Relaxed crystal structures

SrMg2Cl6 (P-31m), relaxed in r2SCAN+rVV10:
{"group": "P-31m", "cell": {"a": 6.445, "c": 6.22}, "sites": [["Sr", "1a", 0, 0, 0], ["Mg", "2d", "1/3", "2/3", 0.5], ["Cl", "6k", 0.3638, 0, 0.2728]]}

Li2ZrCl6 (P-31m), relaxed in r2SCAN+rVV10:
{"group": "P-31m", "cell": {"a": 6.232, "c": 5.707}, "sites": [["Zr", "1a", 0, 0, 0], ["Li", "2d", "1/3", "2/3", 0.5], ["Cl", "6k", 0.3265, 0, 0.2474]]}

Li2ZrCl6 (C2/m), relaxed in r2SCAN+rVV10:
{"group": "C2/m", "cell": {"a": 6.311, "b": 10.923, "c": 6.233, "beta": 109.73}, "sites": [["Zr", "2a", 0, 0, 0], ["Li", "4g", 0, 0.3331, 0], ["Cl", "4i", 0.246, 0, 0.7638], ["Cl", "8j", 0.2409, 0.1621, 0.2384]]}

Na2ZrCl6 (P21/c), relaxed in r2SCAN+rVV10:
{"group": "P2_1/n", "cell": {"a": 6.522, "b": 6.949, "c": 9.705, "beta": 93.64}, "sites": [["Zr", "2a", 0, 0, 0], ["Na", "4e", 0.5451, 0.903, 0.2325], ["Cl", "4e", 0.1449, 0.0445, 0.2393], ["Cl", "4e", 0.1683, 0.3006, 0.9309], ["Cl", "4e", 0.3062, 0.8135, 0.9408]]}

MgBe2Cl6 (C2/m), relaxed in r2SCAN+rVV10:
{"group": "C2/m", "cell": {"a": 11.491, "b": 3.454, "c": 9.928, "beta": 113.5}, "sites": [["Mg", "2a", 0, 0, 0], ["Be", "4i", 0.8322, 0, 0.2836], ["Cl", "4i", 0.9871, 0, 0.2428], ["Cl", "4i", 0.6681, 0, 0.086], ["Cl", "4i", 0.3237, 0, 0.3938]]}

ZnBe2Cl6 (Ibam), relaxed in r2SCAN+rVV10:
{"group": "Ibam", "cell": {"a": 9.726, "b": 5.175, "c": 16.55}, "sites": [["Zn", "4a", 0, 0, 0.25], ["Be", "8h", 0, 0, 0.0788], ["Cl", "8j", 0.113, 0.2122, 0], ["Cl", "16k", 0.8822, 0.2216, 0.154]]}

MgBe2Cl6 (C2/c), relaxed in r2SCAN+rVV10:
{"group": "C2/c", "cell": {"a": 11.619, "b": 10.584, "c": 6.055, "beta": 102.81}, "sites": [["Mg", "4e", 0, 0.886, 0.25], ["Be", "8f", 0.3059, 0.0794, 0.2045], ["Cl", "8f", 0.1213, 0.0786, 0.1379], ["Cl", "8f", 0.3681, 0.2372, 0.3694], ["Cl", "8f", 0.3613, 0.0712, 0.9093]]}

MgBe2Cl6 (C2/c), relaxed in r2SCAN:
{"group": "C2/c", "cell": {"a": 11.737, "b": 10.698, "c": 6.127, "beta": 103.41}, "sites": [["Mg", "4e", 0, 0.8842, 0.25], ["Be", "8f", 0.3038, 0.0794, 0.2066], ["Cl", "8f", 0.1206, 0.0773, 0.1363], ["Cl", "8f", 0.3671, 0.2376, 0.3638], ["Cl", "8f", 0.3594, 0.0674, 0.9164]]}

CaBe2Cl6 (C2/c), relaxed in r2SCAN+rVV10:
{"group": "C2/c", "cell": {"a": 12.084, "b": 11.33, "c": 6.118, "beta": 103}, "sites": [["Ca", "4e", 0, 0.8743, 0.25], ["Be", "8f", 0.3038, 0.0738, 0.2278], ["Cl", "8f", 0.1276, 0.0757, 0.165], ["Cl", "8f", 0.3644, 0.221, 0.3861], ["Cl", "8f", 0.3562, 0.0679, 0.9315]]}

MgBe2Cl6 (C2/c), relaxed in r2SCAN+rVV10:
{"group": "C2/c", "cell": {"a": 12.715, "b": 10.597, "c": 6.073, "beta": 116.9}, "sites": [["Mg", "4e", 0, 0.8872, 0.25], ["Be", "8f", 0.3069, 0.0785, 0.3604], ["Cl", "8f", 0.1223, 0.0787, 0.1975], ["Cl", "8f", 0.3639, 0.2427, 0.2951], ["Cl", "8f", 0.3638, 0.0685, 0.7337]]}

Li2HfCl6 (C2/m), relaxed in r2SCAN+rVV10:
{"group": "C2/m", "cell": {"a": 6.29, "b": 10.885, "c": 6.227, "beta": 109.69}, "sites": [["Hf", "2a", 0, 0, 0], ["Li", "4g", 0, 0.3331, 0], ["Cl", "4i", 0.2441, 0, 0.7647], ["Cl", "8j", 0.2394, 0.161, 0.2377]]}

ZnBe2Cl6 (Ccce), relaxed in r2SCAN+rVV10:
{"group": "Ccce", "origin": 1, "cell": {"a": 4.855, "b": 14.559, "c": 10.552}, "sites": [["Zn", "4a", 0, 0, 0], ["Be", "8f", 0, 0.3291, 0], ["Cl", "8h", 0.25, 0.25, 0.8896], ["Cl", "16i", 0.2761, 0.0918, 0.1212]]}

MgBe2Cl6 (Ccce), relaxed in r2SCAN+rVV10:
{"group": "Ccce", "origin": 1, "cell": {"a": 4.937, "b": 14.841, "c": 10.562}, "sites": [["Mg", "4a", 0, 0, 0], ["Be", "8f", 0, 0.327, 0], ["Cl", "8h", 0.25, 0.25, 0.8909], ["Cl", "16i", 0.2839, 0.0949, 0.1218]]}

Li2TiCl6 (C2/m), relaxed in r2SCAN+rVV10:
{"group": "C2/m", "cell": {"a": 6.158, "b": 10.66, "c": 6.136, "beta": 109.55}, "sites": [["Ti", "2a", 0, 0, 0], ["Li", "4g", 0, 0.3329, 0], ["Cl", "4i", 0.2354, 0, 0.7682], ["Cl", "8j", 0.2335, 0.1561, 0.2355]]}

MgBe2Cl6 (P21/c), relaxed in r2SCAN+rVV10:
{"group": "P2_1/c", "cell": {"a": 16.696, "b": 3.398, "c": 6.572, "beta": 91.84}, "sites": [["Mg", "2a", 0, 0, 0], ["Be", "4e", 0.3422, 0.75, 0.112], ["Cl", "4e", 0.0828, -0.0038, 0.3383], ["Cl", "4e", 0.2721, 0.2499, 0.1063], ["Cl", "4e", 0.4144, 0.7497, 0.3679]]}

MgBe2Cl6 (C2/m), relaxed in r2SCAN+rVV10:
{"group": "C2/m", "cell": {"a": 6.167, "b": 10.621, "c": 12.158, "beta": 109}, "sites": [["Mg", "4g", 0, 0.3478, 0], ["Be", "8j", 0.0267, 0.1679, 0.2974], ["Cl", "4i", 0.4274, 0, 0.1262], ["Cl", "8j", 0.9204, 0.1677, 0.1198], ["Cl", "4i", 0.1802, 0, 0.3606], ["Cl", "8j", 0.2614, 0.3075, 0.3609]]}

MgBe2Cl6 (C2), relaxed in r2SCAN+rVV10:
{"group": "C2", "cell": {"a": 6.153, "b": 10.629, "c": 12.212, "beta": 109.04}, "sites": [["Mg", "2a", 0, 0, 0], ["Mg", "2a", 0, 0.3502, 0], ["Be", "4c", 0.0295, 0.1704, 0.298], ["Be", "4c", 0.0276, 0.8373, 0.3002], ["Cl", "4c", 0.3924, 0.9949, 0.1203], ["Cl", "4c", 0.9091, 0.1698, 0.1213], ["Cl", "4c", 0.9114, 0.8295, 0.1238], ["Cl", "4c", 0.1842, 0.0037, 0.3632], ["Cl", "4c", 0.26, 0.3121, 0.3621], ["Cl", "4c", 0.2602, 0.695, 0.3601]]}
